Relaxed surfaces of InGaSn4K2 (P21)

Miller indices refer to the conventional cell with roughly a = 11.3 Å, b = 6.4 Å, c = 6.6 Å, beta = 90.1°. A slab's termination, or an adsorbate's site, needn't be the most stable one. Unless it was free, the lattice is the bulk crystal's, which may come from another functional.

A (100) slab (2 Ga, 2 In, 4 K and 8 Sn atoms), relaxed in r2SCAN+rVV10:
16
Lattice="6.4307 0 0 0 6.5633 0 0 0 25.6351" pbc="T T F"
K 2.679 0.774 7.758
Sn 1.194 4.219 8.454
Sn 5.58 2.465 9.147
In 6.194 6.36 9.774
Ga 3.192 3.237 10.13
Sn 1.931 0.969 11.333
Sn 4.087 5.486 11.504
K 1.004 4.23 12.325
K 4.22 2.275 13.31
Sn 0.872 1.02 14.131
Sn 5.146 5.537 14.302
Ga 6.407 3.269 15.506
In 2.979 0.146 15.861
Sn 2.365 4.041 16.488
Sn 4.41 2.287 17.181
K 5.894 5.732 17.878

A (10-1) slab (4 Ga, 4 In, 8 K and 16 Sn atoms), relaxed in r2SCAN+rVV10 with the first 12 atoms held:
32
Lattice="6.4307 0 0 0 13.0893 0 0 0 25.9794" pbc="T T F"
In 6.264 7.51 11.582
Sn 2.174 12.174 11.623
Ga 0.123 0.898 11.694
Sn 2.075 5.694 11.714
K 4.265 3.224 11.879
K 5.468 10.844 12.504
K 2.253 8.81 13.475
K 1.05 3.34 14.1
Sn 5.29 0.871 14.266
Ga 3.338 5.667 14.285
Sn 5.39 7.48 14.356
In 3.049 12.144 14.397
K 1.019 7.179 7.923
K 1.211 0.063 8.196
Sn 5.572 4.378 8.317
Sn 5.37 10.731 8.423
In 3.534 2.505 8.879
Ga 3.62 9.01 9.347
Sn 4.198 6.459 9.887
Sn 4.467 13.057 10.015
Sn 1.181 9.82 10.192
Sn 1.023 3.241 10.325
Sn 4.238 3.324 15.654
Sn 4.396 9.835 15.788
Sn 1.251 6.597 15.965
Sn 0.983 0.106 16.093
Ga 0.404 10.645 16.633
In 0.319 4.059 17.101
Sn 2.155 8.923 17.556
Sn 2.356 2.187 17.662
K 4.426 6.502 17.783
K 4.235 12.475 18.056

A (101) slab (4 Ga, 4 In, 8 K and 16 Sn atoms), relaxed in r2SCAN+rVV10 with the first 12 atoms held:
32
Lattice="6.4307 0 0 0 13.1468 0 0 0 25.8919" pbc="T T F"
Ga 3.338 2.35 11.527
Sn 1.242 4.147 11.623
In 3.049 8.987 11.641
Sn 0.973 10.923 11.702
K 5.468 6.698 11.822
K 4.265 12.193 12.442
K 1.05 1.028 13.45
K 2.253 6.523 14.07
Sn 4.188 2.298 14.19
In 6.264 4.234 14.251
Sn 4.458 9.075 14.269
Ga 0.123 10.871 14.365
K 1.124 10.651 7.544
K 2.066 3.224 8.162
Sn 4.39 5.694 8.329
Sn 4.143 11.982 8.304
Ga 6.282 7.47 9.012
In 5.979 0.82 9.094
Sn 5.324 3.441 10.014
Sn 5.279 9.846 9.97
Sn 2.162 0.104 10.151
Sn 2.207 6.579 10.158
Sn 5.423 6.642 15.733
Sn 5.377 13.117 15.741
Sn 2.063 3.375 15.922
Sn 2.109 9.78 15.877
In 2.764 12.402 16.798
Ga 3.067 5.751 16.88
Sn 0.928 1.239 17.588
Sn 1.175 7.528 17.563
K 5.281 9.997 17.729
K 4.339 2.57 18.348

A (201) slab (6 Ga, 6 In, 12 K and 24 Sn atoms), relaxed in r2SCAN+rVV10 with the first 18 atoms held:
48
Lattice="6.4307 0 0 0 17.4018 0 0 0 28.5042" pbc="T T F"
Ga 0.123 2.006 12.064
Ga 3.338 10.428 12.157
Sn 4.458 0.277 12.558
Sn 5.29 4.525 12.578
K 2.253 15.201 13.201
Sn 2.174 1.592 13.831
Sn 0.973 6.16 13.812
K 4.265 7.602 14.098
In 6.264 13.096 14.118
In 3.049 4.31 14.386
K 1.05 9.804 14.406
Sn 4.188 11.246 14.692
Sn 5.39 15.814 14.674
K 5.468 2.205 15.303
Sn 2.075 12.881 15.926
Sn 1.242 17.129 15.946
Ga 0.123 6.979 16.348
Ga 3.338 15.4 16.44
Sn 4.447 12.449 8.054
Ga 6.351 14.266 8.281
K 1.987 10.193 8.595
Sn 5.641 16.807 8.646
K 4.249 2.601 9.48
Sn 2.273 13.935 9.478
Sn 1.059 1.229 9.616
K 0.99 4.861 9.816
In 3.112 16.699 10.003
Sn 4.129 6.058 10.328
In 5.982 8.166 10.379
Sn 5.358 10.91 10.394
K 5.116 14.304 11.294
Sn 2.169 7.871 11.588
Sn 1.29 12.168 11.635
Sn 4.506 5.238 16.869
Sn 5.385 9.535 16.917
K 1.901 3.102 17.21
Sn 2.143 6.496 18.11
In 2.766 9.24 18.125
Sn 0.914 11.348 18.176
In 6.327 0.708 18.501
K 4.206 12.546 18.688
Sn 4.274 16.177 18.888
Sn 5.488 3.471 19.026
K 1.033 14.805 19.025
Sn 2.425 0.599 19.858
K 5.202 7.213 19.91
Ga 3.135 3.14 20.223
Sn 1.232 4.958 20.45

A (30-1) slab (8 Ga, 8 In, 16 K and 32 Sn atoms), relaxed in r2SCAN+rVV10 with the first 26 atoms held:
64
Lattice="6.4307 0 0 0 22.6814 0 0 0 27.4795" pbc="T T F"
In 3.049 1.297 11.19
Sn 4.458 21.35 11.269
Sn 5.29 2.933 11.989
K 2.253 15.877 12.005
Sn 5.39 14.285 12.099
Sn 2.174 19.716 12.093
Sn 2.075 8.386 12.204
K 5.468 18.124 12.187
Sn 1.242 12.651 12.923
In 6.264 10.022 13.003
Sn 0.973 1.23 13.126
K 1.05 5.152 13.086
Ga 0.123 21.248 13.065
K 4.265 0.486 14.394
Sn 4.188 4.408 14.353
Ga 3.338 7.071 14.414
In 3.049 18.297 14.477
Sn 4.458 15.669 14.556
K 2.253 10.196 15.292
Sn 5.29 19.933 15.275
Sn 5.39 8.604 15.386
Sn 2.174 14.035 15.38
Sn 2.075 2.705 15.491
K 5.468 12.443 15.474
Sn 1.242 6.969 16.21
In 6.264 4.341 16.289
K 2.2 10.283 8.173
In 3.522 7.03 8.405
Sn 3.967 15.814 8.407
K 2.185 21.574 8.376
K 5.388 12.549 8.465
K 5.42 1.122 8.553
Ga 3.539 18.389 8.631
Sn 4.222 4.341 8.693
Sn 5.502 9.004 8.747
Sn 5.416 20.229 8.731
Sn 2.071 2.591 8.788
Sn 2.127 13.809 8.954
In 0.04 15.701 9.614
Sn 1.098 18.436 9.63
Sn 1.033 7.002 9.735
Ga 0.216 4.298 9.81
Sn 4.155 10.125 11.14
Ga 3.309 12.684 11.199
K 4.847 6.674 11.645
K 1.631 21.645 15.834
Ga 0.094 15.635 16.281
Sn 0.94 18.194 16.339
Ga 3.431 1.34 17.669
Sn 4.248 21.318 17.745
Sn 4.313 9.884 17.849
In 3.255 12.618 17.866
Sn 5.343 14.51 18.525
Sn 5.287 3.047 18.691
Sn 2.201 8.09 18.748
Sn 2.286 19.315 18.733
Sn 1.007 1.297 18.786
Ga 0.324 9.931 18.848
K 2.205 4.516 18.926
K 2.173 15.77 19.015
K 5.401 6.746 19.103
Sn 0.751 12.505 19.073
In 0.306 21.289 19.074
K 5.415 18.037 19.306

A (301) slab (8 Ga, 8 In, 16 K and 32 Sn atoms), relaxed in r2SCAN+rVV10 with the first 30 atoms held:
64
Lattice="6.4307 0 0 0 22.7808 0 0 0 27.4132" pbc="T T F"
Sn 5.39 1.339 11.147
In 6.264 21.346 11.113
Ga 0.123 10.068 11.181
Sn 5.29 12.639 11.212
Sn 4.458 8.462 11.992
K 1.05 18.167 12.015
Sn 4.188 19.637 12.024
Sn 1.242 2.87 12.149
Sn 0.973 14.476 12.117
K 4.265 15.946 12.126
Sn 2.075 21.475 12.929
Ga 3.338 1.265 12.96
Sn 2.174 9.993 12.994
In 3.049 12.767 13.028
K 2.253 6.15 13.089
K 5.468 10.872 14.325
In 6.264 4.255 14.385
Sn 5.39 7.029 14.42
Ga 0.123 15.757 14.453
Sn 5.29 18.328 14.484
K 1.05 1.076 15.287
Sn 4.188 2.546 15.296
Sn 4.458 14.152 15.264
Sn 1.242 8.56 15.422
Sn 0.973 20.166 15.389
K 4.265 21.635 15.399
Sn 2.075 4.383 16.201
Ga 3.338 6.954 16.233
Sn 2.174 15.683 16.266
In 3.049 18.457 16.301
K 4.331 21.613 8.118
Ga 6.247 4.323 8.434
Sn 5.621 6.893 8.423
K 1.017 12.431 8.355
K 1.191 1.07 8.536
K 4.258 10.166 8.501
Sn 4.334 2.494 8.642
In 6.107 15.672 8.559
Sn 5.536 18.395 8.594
Sn 4.158 13.683 8.696
Sn 1.22 20.176 8.798
Sn 1.068 8.884 8.898
Sn 2.262 15.702 9.597
Ga 3.128 18.392 9.643
Sn 2.171 4.264 9.696
In 3.075 7.044 9.686
K 4.979 4.801 11.447
K 1.764 12.221 15.967
In 6.29 9.978 17.728
Sn 5.386 12.758 17.717
Sn 5.478 1.32 17.816
Ga 6.343 21.411 17.77
Sn 4.283 8.138 18.515
Sn 4.436 19.627 18.615
Sn 0.943 3.339 18.717
Sn 1.118 14.528 18.771
Sn 2.321 21.408 18.82
In 2.891 1.35 18.855
K 1.042 6.856 18.912
K 4.407 15.952 18.877
Sn 2.405 10.129 18.99
Ga 3.032 12.699 18.979
K 4.233 4.591 19.058
K 1.116 18.19 19.295
